Orthorhombic Os3O6Br5Cl from first principles

This crystal was derived from OsO2Cl2 (I4/mmm; itself a constructed crystal) by replacing 83.3% of the Cl by Br in an ordered pattern.

The geometry is from r2SCAN+D3(BJ) (VASP, 520 eV cutoff) under symmetry constraints.

Computing times, on virtual CPUs of a shared Intel Xeon server
Method | k-points | One run
r2SCAN+D3(BJ) (VASP) | 7×7×7 | 4.4 min on 12 CPUs
MS-PBEl (VASP) | 7×7×7 | 7.3 min on 6 CPUs
One run is the wall time to compute the 15-atom cell from scratch, at fixed geometry with those k-points, plus any analysis of its bands, orbitals and charges, which differs between methods.

The formation energy's elemental references include the Br2 molecule. The density of states is a broadened average over interpolated bands, and can be 20% or more from the value at the Fermi level itself. The k-mesh alone can make changes of about 3% in the density of states, so its trend here is hardly resolved. A review of the runs doubts the density of states, as the average over energy may be far from the value at the Fermi level itself, and can even change the other way.

The crystal is orthorhombic (Fmm2). Its primitive cell in POSCAR format:
Os3O6Br5Cl
1.0
-3.7081 -3.7081 0
1.8541 1.8541 7.4234
-3.7093 7.4174 0
O Br Cl Os
6 5 1 3
Direct
0.1658 0.9984 0.8334
0.4996 0.9992 0.5
0.8327 0.9984 0.1666
0.3324 0.9984 0.1666
0.6661 0.9984 0.8334
0.9996 0.9992 0.5
0.1671 0.3342 0
0.5023 0.3354 0.6693
0.833 0.3354 0.3307
0.1646 0.6627 0.6666
0.4981 0.6627 0.3334
0.8413 0.6825 0
0.9989 0.9979 0
0.3327 0.9986 0.6667
0.6659 0.9986 0.3333

Property | r2SCAN+D3(BJ)
Formation energy (eV/atom) | −0.739
Volume per atom (Å³) | 20.42
Density of states within 0.4 eV of E_F (states/eV per atom) | 0.67

It has no band gap in r2SCAN+D3(BJ), and the states at the Fermi level are mainly Br p and Os d. The hybrid HSE06+D3(BJ) in the program VASP has no result, as it failed a test of convergence.